Relaxed structures from a DFT study of Au on Ga's site in GaP (F-43m)

They can include metastable forms and reference structures, such as a clean host or a free molecule. Learned potentials proposed many of the starting structures, and made any amorphous part.

A periodic cell (1 Au, 107 Ga and 108 P atoms, net moment 2 μB), relaxed in HSE06:
216
Lattice="0 0 16.3558 0 16.3559 0 -16.3559 0 0" pbc="T T T"
Ga -8.177 2.726 -0.001
Ga -13.63 8.176 0.001
Ga -8.181 8.181 -0.001
Ga -2.726 8.177 -0.001
Ga -16.351 10.903 0.005
Ga -10.895 10.895 0.005
Ga -13.606 13.606 0.014
Ga -8.176 13.63 0.001
Ga -10.903 16.351 0.005
P -14.956 1.336 1.399
P -9.539 1.362 1.363
P -4.08 1.367 1.351
P -12.273 4.082 1.363
P -6.814 4.089 1.361
P -1.367 4.08 1.351
P -14.995 6.813 1.361
P -9.542 6.811 1.363
P -4.089 6.814 1.361
P -12.263 9.535 1.365
P -6.812 9.542 1.363
P -1.362 9.539 1.363
P -14.983 12.254 1.373
P -9.535 12.263 1.365
P -4.082 12.273 1.363
P -12.254 14.983 1.372
P -6.813 14.995 1.361
P -1.335 14.954 1.4
Ga -8.176 -0.001 2.726
Ga -2.711 0.006 2.711
Ga -10.904 2.722 2.726
Ga -5.446 2.723 2.719
Ga -0.006 2.711 2.711
Ga -13.632 5.449 2.723
Ga -8.177 5.449 2.725
Ga -2.723 5.446 2.72
Ga -10.902 8.173 2.728
Ga -5.449 8.177 2.725
Ga 0.001 8.176 2.726
Ga -13.623 10.894 2.733
Ga -8.173 10.902 2.728
Ga -2.722 10.904 2.726
Ga -16.341 13.607 2.748
Ga -10.894 13.623 2.733
Ga -5.449 13.632 2.724
Ga -13.609 16.341 2.747
P -12.253 1.361 4.103
P -6.812 1.364 4.086
P -1.36 1.359 4.089
P -14.993 4.081 4.082
P -9.542 4.088 4.087
P -4.087 4.087 4.085
P -12.267 6.81 4.089
P -6.815 6.815 4.086
P -1.363 6.812 4.086
P -14.991 9.535 4.093
P -9.539 9.539 4.089
P -4.088 9.542 4.087
P -12.262 12.262 4.093
P -6.811 12.267 4.089
P -1.361 12.252 4.104
P -14.983 14.983 4.101
P -9.535 14.991 4.093
P -4.082 14.993 4.083
Ga -5.448 0.003 5.448
Ga -8.178 2.725 5.449
Ga -2.726 2.725 5.449
Ga -0.003 5.448 5.448
Ga -5.452 5.452 5.447
Ga -2.725 8.178 5.449
Ga -13.63 2.722 5.451
Ga -10.904 5.449 5.452
Ga -13.628 8.173 5.454
Ga -8.177 8.177 5.451
Ga -16.351 10.895 5.461
Ga -10.901 10.901 5.455
Ga -5.449 10.904 5.452
Ga -13.623 13.623 5.461
Ga -8.173 13.628 5.454
Ga -2.722 13.63 5.451
Ga -16.351 16.351 5.452
Ga -10.896 16.351 5.46
P -14.993 1.362 6.816
P -9.54 1.365 6.816
P -4.088 1.363 6.814
P -12.269 4.088 6.814
P -6.818 4.091 6.81
P -1.363 4.088 6.814
P -14.993 6.811 6.814
P -9.542 6.815 6.813
P -4.091 6.817 6.81
P -12.267 9.539 6.817
P -6.815 9.542 6.813
P -1.365 9.54 6.816
P -14.991 12.263 6.821
P -9.539 12.267 6.817
P -4.088 12.269 6.814
P -12.263 14.991 6.821
P -6.811 14.993 6.814
P -1.362 14.993 6.816
Ga -13.63 -0.001 8.18
Ga -8.181 0.001 8.175
Ga -2.725 0.001 8.179
Ga -10.907 2.725 8.178
Ga -5.456 2.729 8.172
Ga -0.001 2.725 8.179
Ga -13.631 5.449 8.179
Ga -8.18 5.453 8.176
Ga -2.728 5.456 8.172
Ga -10.905 8.177 8.179
Ga -5.452 8.18 8.176
Ga -0.001 8.181 8.175
Ga -13.628 10.902 8.182
Ga -8.177 10.905 8.179
Ga -2.725 10.907 8.178
Ga -10.902 13.628 8.183
Ga -5.449 13.631 8.179
Ga 0.001 13.63 8.18
P -12.27 1.363 9.544
P -6.825 1.367 9.53
P -1.365 1.365 9.542
P -14.995 4.089 9.542
P -9.546 4.091 9.538
P -4.096 4.096 9.531
P -12.27 6.815 9.541
P -6.818 6.819 9.537
P -1.367 6.826 9.53
P -14.993 9.542 9.544
P -9.542 9.542 9.541
P -4.091 9.546 9.538
P -12.267 12.267 9.545
P -6.815 12.27 9.541
P -1.363 12.27 9.544
P -14.995 14.995 9.543
P -9.542 14.993 9.544
P -4.089 14.995 9.542
Ga -10.907 0.003 10.908
Ga -5.467 0.005 10.889
Ga -0.002 0.002 10.908
Ga -13.637 2.722 10.91
Ga -8.184 2.729 10.9
Ga -2.735 2.735 10.895
Ga -10.909 5.452 10.904
Ga -5.456 5.456 10.9
Ga -0.004 5.468 10.888
Ga -13.631 8.177 10.907
Ga -8.18 8.18 10.903
Ga -2.728 8.184 10.9
Ga -10.904 10.904 10.906
Ga -5.452 10.909 10.904
Ga -0.003 10.908 10.908
Ga -13.632 13.632 10.907
Ga -8.177 13.631 10.907
Ga -2.722 13.637 10.911
P -4.119 1.375 12.237
P -1.376 4.119 12.237
P -15.005 1.366 12.277
P -9.542 1.363 12.267
P -12.27 4.087 12.269
P -6.825 4.096 12.26
P -14.995 6.814 12.266
P -9.546 6.817 12.264
P -4.096 6.825 12.26
P -12.269 9.542 12.267
P -6.817 9.546 12.265
P -1.363 9.542 12.267
P -14.992 12.273 12.274
P -9.542 12.269 12.267
P -4.087 12.271 12.269
P -12.273 14.993 12.274
P -6.814 14.995 12.267
P -1.366 15.005 12.277
Ga -13.645 0.005 13.645
Ga -8.177 0.001 13.63
Ga -2.751 0.035 13.606
Ga -10.906 2.725 13.63
Ga -5.461 2.735 13.621
Ga -0.035 2.752 13.605
Ga -13.636 5.446 13.633
Ga -8.184 5.456 13.627
Ga -2.735 5.461 13.621
Ga -10.907 8.178 13.631
Ga -5.456 8.184 13.627
Ga -0.001 8.177 13.63
Ga -13.63 10.904 13.634
Ga -8.178 10.907 13.631
Ga -2.725 10.906 13.63
Ga -10.904 13.63 13.634
Ga -5.446 13.637 13.633
Ga -0.005 13.644 13.645
P -1.431 1.434 14.927
P -12.266 1.359 14.996
P -6.814 1.365 14.99
P -15.005 4.08 14.989
P -9.542 4.088 14.992
P -4.12 4.12 14.98
P -12.27 6.812 14.992
P -6.826 6.826 14.988
P -1.365 6.814 14.99
P -14.993 9.539 14.994
P -9.539 9.539 14.991
P -4.088 9.542 14.992
P -12.251 12.251 14.994
P -6.812 12.27 14.992
P -1.359 12.266 14.996
P -14.954 14.954 15.022
P -9.539 14.993 14.994
P -4.079 15.005 14.989
Au -0.058 0.056 16.295
Ga -13.644 2.712 16.349
Ga -2.753 2.753 16.322
Ga -5.449 0.002 16.354
Ga -10.907 5.448 16.353
Ga -0.002 5.449 16.353
Ga -5.468 5.468 16.351
Ga -5.448 10.907 16.353
Ga -2.712 13.644 16.35

The perfect supercell (108 Ga and 108 P atoms), relaxed in HSE06:
216
Lattice="0 0 16.3558 0 16.3559 0 -16.3559 0 0" pbc="T T T"
Ga -10.904 0 0
Ga -5.452 0 0
Ga 0 0 0
Ga -13.63 2.726 0
Ga -8.178 2.726 0
Ga -2.726 2.726 0
Ga -10.904 5.452 0
Ga -5.452 5.452 0
Ga 0 5.452 0
Ga -13.63 8.178 0
Ga -8.178 8.178 0
Ga -2.726 8.178 0
Ga -10.904 10.904 0
Ga -5.452 10.904 0
Ga 0 10.904 0
Ga -13.63 13.63 0
Ga -8.178 13.63 0
Ga -2.726 13.63 0
P -14.993 1.363 1.363
P -9.541 1.363 1.363
P -4.089 1.363 1.363
P -12.267 4.089 1.363
P -6.815 4.089 1.363
P -1.363 4.089 1.363
P -14.993 6.815 1.363
P -9.541 6.815 1.363
P -4.089 6.815 1.363
P -12.267 9.541 1.363
P -6.815 9.541 1.363
P -1.363 9.541 1.363
P -14.993 12.267 1.363
P -9.541 12.267 1.363
P -4.089 12.267 1.363
P -12.267 14.993 1.363
P -6.815 14.993 1.363
P -1.363 14.993 1.363
Ga -13.63 0 2.726
Ga -8.178 0 2.726
Ga -2.726 0 2.726
Ga -10.904 2.726 2.726
Ga -5.452 2.726 2.726
Ga 0 2.726 2.726
Ga -13.63 5.452 2.726
Ga -8.178 5.452 2.726
Ga -2.726 5.452 2.726
Ga -10.904 8.178 2.726
Ga -5.452 8.178 2.726
Ga 0 8.178 2.726
Ga -13.63 10.904 2.726
Ga -8.178 10.904 2.726
Ga -2.726 10.904 2.726
Ga -10.904 13.63 2.726
Ga -5.452 13.63 2.726
Ga 0 13.63 2.726
P -12.267 1.363 4.089
P -6.815 1.363 4.089
P -1.363 1.363 4.089
P -14.993 4.089 4.089
P -9.541 4.089 4.089
P -4.089 4.089 4.089
P -12.267 6.815 4.089
P -6.815 6.815 4.089
P -1.363 6.815 4.089
P -14.993 9.541 4.089
P -9.541 9.541 4.089
P -4.089 9.541 4.089
P -12.267 12.267 4.089
P -6.815 12.267 4.089
P -1.363 12.267 4.089
P -14.993 14.993 4.089
P -9.541 14.993 4.089
P -4.089 14.993 4.089
Ga -10.904 0 5.452
Ga -5.452 0 5.452
Ga 0 0 5.452
Ga -13.63 2.726 5.452
Ga -8.178 2.726 5.452
Ga -2.726 2.726 5.452
Ga -10.904 5.452 5.452
Ga -5.452 5.452 5.452
Ga 0 5.452 5.452
Ga -13.63 8.178 5.452
Ga -8.178 8.178 5.452
Ga -2.726 8.178 5.452
Ga -10.904 10.904 5.452
Ga -5.452 10.904 5.452
Ga 0 10.904 5.452
Ga -13.63 13.63 5.452
Ga -8.178 13.63 5.452
Ga -2.726 13.63 5.452
P -14.993 1.363 6.815
P -9.541 1.363 6.815
P -4.089 1.363 6.815
P -12.267 4.089 6.815
P -6.815 4.089 6.815
P -1.363 4.089 6.815
P -14.993 6.815 6.815
P -9.541 6.815 6.815
P -4.089 6.815 6.815
P -12.267 9.541 6.815
P -6.815 9.541 6.815
P -1.363 9.541 6.815
P -14.993 12.267 6.815
P -9.541 12.267 6.815
P -4.089 12.267 6.815
P -12.267 14.993 6.815
P -6.815 14.993 6.815
P -1.363 14.993 6.815
Ga -13.63 0 8.178
Ga -8.178 0 8.178
Ga -2.726 0 8.178
Ga -10.904 2.726 8.178
Ga -5.452 2.726 8.178
Ga 0 2.726 8.178
Ga -13.63 5.452 8.178
Ga -8.178 5.452 8.178
Ga -2.726 5.452 8.178
Ga -10.904 8.178 8.178
Ga -5.452 8.178 8.178
Ga 0 8.178 8.178
Ga -13.63 10.904 8.178
Ga -8.178 10.904 8.178
Ga -2.726 10.904 8.178
Ga -10.904 13.63 8.178
Ga -5.452 13.63 8.178
Ga 0 13.63 8.178
P -12.267 1.363 9.541
P -6.815 1.363 9.541
P -1.363 1.363 9.541
P -14.993 4.089 9.541
P -9.541 4.089 9.541
P -4.089 4.089 9.541
P -12.267 6.815 9.541
P -6.815 6.815 9.541
P -1.363 6.815 9.541
P -14.993 9.541 9.541
P -9.541 9.541 9.541
P -4.089 9.541 9.541
P -12.267 12.267 9.541
P -6.815 12.267 9.541
P -1.363 12.267 9.541
P -14.993 14.993 9.541
P -9.541 14.993 9.541
P -4.089 14.993 9.541
Ga -10.904 0 10.904
Ga -5.452 0 10.904
Ga 0 0 10.904
Ga -13.63 2.726 10.904
Ga -8.178 2.726 10.904
Ga -2.726 2.726 10.904
Ga -10.904 5.452 10.904
Ga -5.452 5.452 10.904
Ga 0 5.452 10.904
Ga -13.63 8.178 10.904
Ga -8.178 8.178 10.904
Ga -2.726 8.178 10.904
Ga -10.904 10.904 10.904
Ga -5.452 10.904 10.904
Ga 0 10.904 10.904
Ga -13.63 13.63 10.904
Ga -8.178 13.63 10.904
Ga -2.726 13.63 10.904
P -14.993 1.363 12.267
P -9.541 1.363 12.267
P -4.089 1.363 12.267
P -12.267 4.089 12.267
P -6.815 4.089 12.267
P -1.363 4.089 12.267
P -14.993 6.815 12.267
P -9.541 6.815 12.267
P -4.089 6.815 12.267
P -12.267 9.541 12.267
P -6.815 9.541 12.267
P -1.363 9.541 12.267
P -14.993 12.267 12.267
P -9.541 12.267 12.267
P -4.089 12.267 12.267
P -12.267 14.993 12.267
P -6.815 14.993 12.267
P -1.363 14.993 12.267
Ga -13.63 0 13.63
Ga -8.178 0 13.63
Ga -2.726 0 13.63
Ga -10.904 2.726 13.63
Ga -5.452 2.726 13.63
Ga 0 2.726 13.63
Ga -13.63 5.452 13.63
Ga -8.178 5.452 13.63
Ga -2.726 5.452 13.63
Ga -10.904 8.178 13.63
Ga -5.452 8.178 13.63
Ga 0 8.178 13.63
Ga -13.63 10.904 13.63
Ga -8.178 10.904 13.63
Ga -2.726 10.904 13.63
Ga -10.904 13.63 13.63
Ga -5.452 13.63 13.63
Ga 0 13.63 13.63
P -12.267 1.363 14.993
P -6.815 1.363 14.993
P -1.363 1.363 14.993
P -14.993 4.089 14.993
P -9.541 4.089 14.993
P -4.089 4.089 14.993
P -12.267 6.815 14.993
P -6.815 6.815 14.993
P -1.363 6.815 14.993
P -14.993 9.541 14.993
P -9.541 9.541 14.993
P -4.089 9.541 14.993
P -12.267 12.267 14.993
P -6.815 12.267 14.993
P -1.363 12.267 14.993
P -14.993 14.993 14.993
P -9.541 14.993 14.993
P -4.089 14.993 14.993

A periodic cell (1 Au, 107 Ga and 108 P atoms, charge +1, net moment 3 μB), relaxed in HSE06:
216
Lattice="0 0 16.3558 0 16.3559 0 -16.3559 0 0" pbc="T T T"
Ga -10.898 0 0
Ga -5.46 0 0
Ga -8.178 2.727 0
Ga -2.736 2.736 0.021
Ga -5.454 5.454 0.004
Ga 0 5.46 0
Ga -13.629 8.179 0
Ga -2.727 8.178 0
Ga -10.9 10.9 0.003
Ga 0 10.898 0
Ga -13.62 13.62 0.011
Ga -8.179 13.629 0
Au -16.344 16.342 0.014
P -14.959 1.408 1.396
P -9.54 1.363 1.363
P -4.096 1.363 1.365
P -12.26 4.096 1.369
P -6.816 4.09 1.363
P -1.363 4.096 1.365
P -14.993 6.818 1.363
P -9.54 6.817 1.365
P -4.09 6.816 1.363
P -12.267 9.541 1.363
P -6.817 9.54 1.365
P -1.363 9.54 1.363
P -14.995 12.265 1.361
P -9.541 12.267 1.363
P -4.097 12.26 1.369
P -12.265 14.995 1.361
P -6.818 14.993 1.363
P -1.408 14.959 1.397
Ga -8.179 0 2.727
Ga -2.743 0.016 2.741
Ga -10.899 2.726 2.726
Ga -5.458 2.731 2.731
Ga -0.017 2.743 2.741
Ga -13.63 5.458 2.726
Ga -8.178 5.453 2.727
Ga -2.731 5.458 2.731
Ga -10.904 8.18 2.726
Ga -5.453 8.178 2.727
Ga 0 8.179 2.727
Ga -13.627 10.902 2.729
Ga -8.18 10.904 2.726
Ga -2.726 10.899 2.726
Ga -16.346 13.62 2.736
Ga -10.902 13.627 2.729
Ga -5.458 13.63 2.726
Ga -13.62 16.345 2.736
P -12.262 1.368 4.094
P -6.817 1.363 4.09
P -1.363 1.363 4.094
P -14.987 4.096 4.096
P -9.54 4.09 4.09
P -4.09 4.09 4.09
P -12.266 6.817 4.09
P -6.815 6.815 4.09
P -1.363 6.817 4.09
P -14.993 9.541 4.089
P -9.541 9.541 4.09
P -4.09 9.54 4.09
P -12.267 12.267 4.089
P -6.817 12.266 4.09
P -1.368 12.262 4.094
P -14.995 14.995 4.091
P -9.541 14.993 4.089
P -4.097 14.987 4.096
Ga -5.457 0.006 5.457
Ga 0 0 5.457
Ga -13.63 2.726 5.456
Ga -8.178 2.728 5.454
Ga -2.731 2.731 5.457
Ga -10.904 5.453 5.452
Ga -5.453 5.454 5.454
Ga -0.006 5.457 5.457
Ga -13.63 8.18 5.452
Ga -8.179 8.179 5.452
Ga -2.727 8.178 5.454
Ga -16.353 10.9 5.456
Ga -10.904 10.904 5.452
Ga -5.453 10.904 5.452
Ga -13.627 13.627 5.454
Ga -8.18 13.63 5.452
Ga -2.726 13.63 5.456
Ga -10.9 16.353 5.455
P -14.993 1.363 6.816
P -9.54 1.363 6.816
P -4.09 1.363 6.817
P -12.266 4.09 6.815
P -6.815 4.089 6.816
P -1.363 4.09 6.817
P -14.991 6.817 6.816
P -9.541 6.815 6.815
P -4.089 6.815 6.816
P -12.266 9.541 6.815
P -6.815 9.541 6.815
P -1.363 9.54 6.816
P -14.993 12.267 6.814
P -9.541 12.266 6.815
P -4.09 12.266 6.816
P -12.267 14.993 6.814
P -6.817 14.991 6.816
P -1.363 14.993 6.816
Ga -13.628 0 8.177
Ga -8.177 0.003 8.179
Ga -2.727 0 8.178
Ga -10.902 2.728 8.177
Ga -5.453 2.727 8.18
Ga 0 2.727 8.178
Ga -13.629 5.453 8.178
Ga -8.178 5.453 8.178
Ga -2.727 5.453 8.18
Ga -10.904 8.179 8.177
Ga -5.453 8.178 8.178
Ga -0.003 8.177 8.179
Ga -13.63 10.904 8.176
Ga -8.179 10.904 8.177
Ga -2.727 10.902 8.178
Ga -10.904 13.63 8.176
Ga -5.453 13.629 8.178
Ga 0 13.629 8.177
P -12.266 1.363 9.539
P -6.814 1.363 9.542
P -1.363 1.363 9.539
P -14.993 4.09 9.539
P -9.54 4.089 9.541
P -4.089 4.089 9.542
P -12.266 6.815 9.541
P -6.815 6.815 9.541
P -1.363 6.814 9.542
P -14.991 9.54 9.539
P -9.541 9.541 9.541
P -4.089 9.54 9.541
P -12.266 12.266 9.539
P -6.815 12.266 9.541
P -1.363 12.266 9.539
P -14.993 14.993 9.538
P -9.54 14.991 9.539
P -4.09 14.993 9.54
Ga -10.899 0.006 10.899
Ga 0 0 10.896
Ga -13.625 2.732 10.897
Ga -8.176 2.727 10.903
Ga -2.725 2.725 10.902
Ga -16.352 5.454 10.902
Ga -10.902 5.454 10.902
Ga -5.452 5.452 10.904
Ga -13.629 8.178 10.903
Ga -8.178 8.178 10.903
Ga -2.727 8.176 10.903
Ga -10.904 10.904 10.903
Ga -5.454 10.902 10.902
Ga -0.006 10.899 10.899
Ga -13.63 13.63 10.898
Ga -8.178 13.629 10.903
Ga -2.731 13.625 10.898
Ga -5.454 16.352 10.902
P -14.991 1.363 12.26
P -9.539 1.363 12.266
P -4.089 1.366 12.267
P -12.266 4.09 12.266
P -6.813 4.089 12.267
P -1.366 4.089 12.266
P -14.993 6.816 12.266
P -9.54 6.815 12.267
P -4.089 6.813 12.267
P -12.266 9.54 12.266
P -6.815 9.54 12.267
P -1.363 9.539 12.266
P -14.987 12.26 12.26
P -9.54 12.266 12.266
P -4.09 12.266 12.266
P -12.26 14.987 12.259
P -6.816 14.993 12.266
P -1.363 14.991 12.26
Ga -13.614 0.017 13.613
Ga -8.178 0 13.629
Ga -16.335 2.736 13.619
Ga -10.899 2.731 13.625
Ga -5.454 2.725 13.631
Ga -13.625 5.458 13.624
Ga -8.176 5.453 13.628
Ga -2.725 5.454 13.631
Ga -10.902 8.178 13.628
Ga -5.453 8.176 13.629
Ga 0 8.178 13.629
Ga -13.63 10.9 13.63
Ga -8.178 10.902 13.628
Ga -2.731 10.899 13.625
Ga -10.9 13.63 13.63
Ga -5.458 13.625 13.624
Ga -0.017 13.615 13.613
Ga -2.736 16.335 13.62
P -14.959 14.96 14.948
P -12.261 1.363 14.992
P -6.817 1.363 14.993
P -1.387 1.388 14.968
P -14.991 4.096 14.993
P -9.539 4.09 14.992
P -4.089 4.089 14.99
P -12.266 6.817 14.993
P -6.814 6.814 14.993
P -1.363 6.817 14.993
P -14.993 9.54 14.992
P -9.54 9.54 14.992
P -4.09 9.539 14.993
P -12.262 12.262 14.988
P -6.817 12.266 14.993
P -1.363 12.262 14.993
P -9.54 14.993 14.992
P -4.096 14.991 14.993
Ga -13.614 2.743 16.339
Ga -10.899 5.457 16.349
Ga -5.457 10.899 16.35
Ga -2.743 13.614 16.339
Ga -8.177 8.177 16.353

A periodic cell (1 Au, 107 Ga and 108 P atoms, charge -2), relaxed in HSE06:
216
Lattice="0 0 16.3558 0 16.3559 0 -16.3559 0 0" pbc="T T T"
Ga -10.907 0.003 -0.001
Ga -5.455 0.003 0.003
Ga -8.175 2.723 0.003
Ga -13.634 8.181 0.003
Ga -16.353 10.901 0.003
Ga -10.902 10.902 -0.001
Ga -13.633 13.633 -0.001
Ga -8.176 13.627 -0.001
P -1.367 4.093 1.345
P -4.086 6.812 1.345
P -4.09 1.345 1.381
P -14.997 1.367 1.359
P -9.545 1.361 1.365
P -12.269 4.089 1.362
P -6.835 4.088 1.382
P -14.975 6.816 1.381
P -9.539 6.816 1.362
P -12.263 9.544 1.365
P -6.812 9.538 1.36
P -1.363 9.561 1.382
P -14.991 12.271 1.365
P -9.54 12.266 1.364
P -4.09 12.265 1.362
P -12.268 14.994 1.364
P -6.818 14.989 1.365
P -1.363 14.995 1.362
Ga -13.635 0.005 2.721
Ga -8.178 0 2.726
Ga -10.907 2.727 2.723
Ga -5.455 2.723 2.722
Ga -0.013 2.74 2.711
Ga -8.186 5.447 2.734
Ga -13.623 5.458 2.733
Ga -2.726 5.452 2.708
Ga -16.353 8.181 2.722
Ga -10.902 8.178 2.724
Ga -5.439 8.165 2.712
Ga -13.63 10.904 2.726
Ga -8.173 10.899 2.721
Ga -2.721 10.912 2.734
Ga -10.904 13.63 2.725
Ga -5.452 13.627 2.724
Ga -0.001 13.633 2.723
Ga -2.732 16.349 2.733
P -12.268 1.362 4.087
P -6.818 1.361 4.092
P -1.363 1.364 4.086
P -14.994 4.089 4.086
P -9.548 4.086 4.095
P -4.089 4.089 4.085
P -12.261 6.818 4.095
P -6.814 6.816 4.087
P -1.364 6.815 4.085
P -14.991 9.543 4.092
P -9.539 9.542 4.088
P -4.089 9.54 4.088
P -12.266 12.268 4.09
P -6.816 12.265 4.088
P -1.36 12.274 4.096
P -14.992 14.994 4.087
P -9.542 14.992 4.09
P -4.092 14.986 4.095
Ga -0.001 0.003 5.449
Ga -13.633 2.727 5.449
Ga -10.904 0.002 5.452
Ga -5.452 0.002 5.454
Ga -8.176 2.727 5.454
Ga -2.726 2.729 5.452
Ga -10.904 5.453 5.452
Ga -5.449 5.452 5.452
Ga -0.003 5.452 5.452
Ga -13.632 8.178 5.454
Ga -8.175 8.177 5.45
Ga -2.726 8.175 5.452
Ga -10.904 10.903 5.452
Ga -5.451 10.901 5.45
Ga -0.001 10.902 5.454
Ga -13.632 13.63 5.452
Ga -8.176 13.63 5.452
Ga -2.727 13.63 5.452
P -14.991 1.361 6.811
P -9.54 1.362 6.816
P -4.09 1.364 6.816
P -12.26 4.086 6.808
P -6.814 4.088 6.817
P -1.363 4.089 6.818
P -14.994 6.816 6.816
P -9.547 6.817 6.809
P -4.088 6.814 6.818
P -12.268 9.542 6.816
P -6.816 9.542 6.812
P -1.362 9.54 6.817
P -14.992 12.266 6.816
P -9.541 12.267 6.815
P -4.091 12.273 6.809
P -12.266 14.992 6.814
P -6.816 14.994 6.816
P -1.36 14.986 6.808
Ga -13.63 0 8.178
Ga -8.173 0.004 8.183
Ga -16.353 2.723 8.181
Ga -10.902 2.727 8.18
Ga -5.439 2.739 8.192
Ga -13.622 5.447 8.17
Ga -8.185 5.457 8.171
Ga -2.725 5.452 8.197
Ga -10.905 8.177 8.18
Ga -5.454 8.18 8.183
Ga -0.012 8.165 8.193
Ga -13.635 10.899 8.183
Ga -8.177 10.903 8.179
Ga -2.731 10.911 8.171
Ga -10.904 13.63 8.179
Ga -5.451 13.632 8.18
Ga -0.001 13.628 8.18
Ga -2.722 16.348 8.17
P -1.363 1.344 9.521
P -12.263 1.361 9.538
P -6.812 1.366 9.544
P -14.974 4.089 9.521
P -9.539 4.088 9.542
P -12.268 6.816 9.542
P -6.833 6.814 9.523
P -14.996 9.538 9.545
P -9.543 9.542 9.539
P -4.088 9.559 9.523
P -12.268 12.265 9.54
P -6.816 12.269 9.54
P -1.362 12.265 9.542
P -14.991 14.989 9.538
P -9.54 14.994 9.54
P -4.089 14.994 9.542
P -4.085 4.091 9.558
P -1.365 6.811 9.559
Ga -16.353 0.004 10.901
Ga -10.902 0.002 10.904
Ga -5.439 0.014 10.916
Ga -13.634 2.723 10.901
Ga -8.163 2.739 10.917
Ga -2.68 2.737 10.915
Ga -0.011 5.406 10.915
Ga -10.904 5.452 10.907
Ga -5.439 5.495 10.916
Ga -13.644 8.165 10.917
Ga -8.173 8.18 10.902
Ga -2.769 8.166 10.916
Ga -10.906 10.901 10.905
Ga -5.454 10.899 10.902
Ga -0.012 10.89 10.917
Ga -13.632 13.628 10.904
Ga -8.175 13.632 10.905
Ga -2.726 13.629 10.907
P -1.341 4.067 12.244
P -4.113 6.839 12.243
P -14.975 1.345 12.266
P -9.539 1.364 12.266
P -4.086 1.381 12.27
P -12.271 4.089 12.267
P -6.797 4.091 12.271
P -15.011 6.812 12.27
P -9.537 6.814 12.268
P -12.268 9.54 12.266
P -1.365 9.523 12.271
P -6.833 9.559 12.268
P -14.994 12.265 12.266
P -9.547 12.273 12.264
P -4.088 12.263 12.268
P -12.261 14.986 12.264
P -6.814 14.994 12.266
P -1.364 14.996 12.267
Ga -2.726 0.018 13.629
Ga -10.904 2.729 13.629
Ga -0.013 2.739 13.585
Ga -13.648 5.452 13.629
Ga -8.16 5.451 13.63
Au -2.73 5.455 13.628
Ga -10.904 8.175 13.63
Ga -5.44 8.166 13.586
Ga -13.622 10.912 13.634
Ga -8.185 10.911 13.624
Ga -2.726 10.885 13.63
Ga -10.904 13.63 13.629
Ga -5.449 13.629 13.63
Ga -0.003 13.63 13.629
Ga -13.623 16.349 13.623
Ga -8.186 16.348 13.634
Ga -5.441 2.737 13.676
Ga -0.011 8.167 13.676
P -6.835 1.344 14.993
P -12.269 1.364 14.993
P -1.367 1.381 14.989
P -15.011 4.093 14.989
P -9.538 4.089 14.992
P -4.113 4.066 15.016
P -12.27 6.815 14.992
P -6.798 6.811 14.99
P -1.34 6.839 15.015
P -9.539 9.54 14.994
P -4.085 9.523 14.99
P -14.974 9.561 14.993
P -12.26 12.274 14.995
P -6.814 12.265 14.994
P -1.363 12.264 14.992
P -14.994 14.995 14.993
P -9.548 14.986 14.995
P -4.089 14.996 14.992
Ga -0.013 0.015 16.342
Ga -13.645 2.74 16.342
Ga -2.771 2.739 16.343
Ga -5.441 5.406 16.345
Ga -0.013 5.497 16.343
Ga -8.163 8.165 16.343
Ga -2.68 8.166 16.345
Ga -5.439 10.89 16.343
Ga -10.905 5.452 16.353
Ga -2.726 13.63 16.353
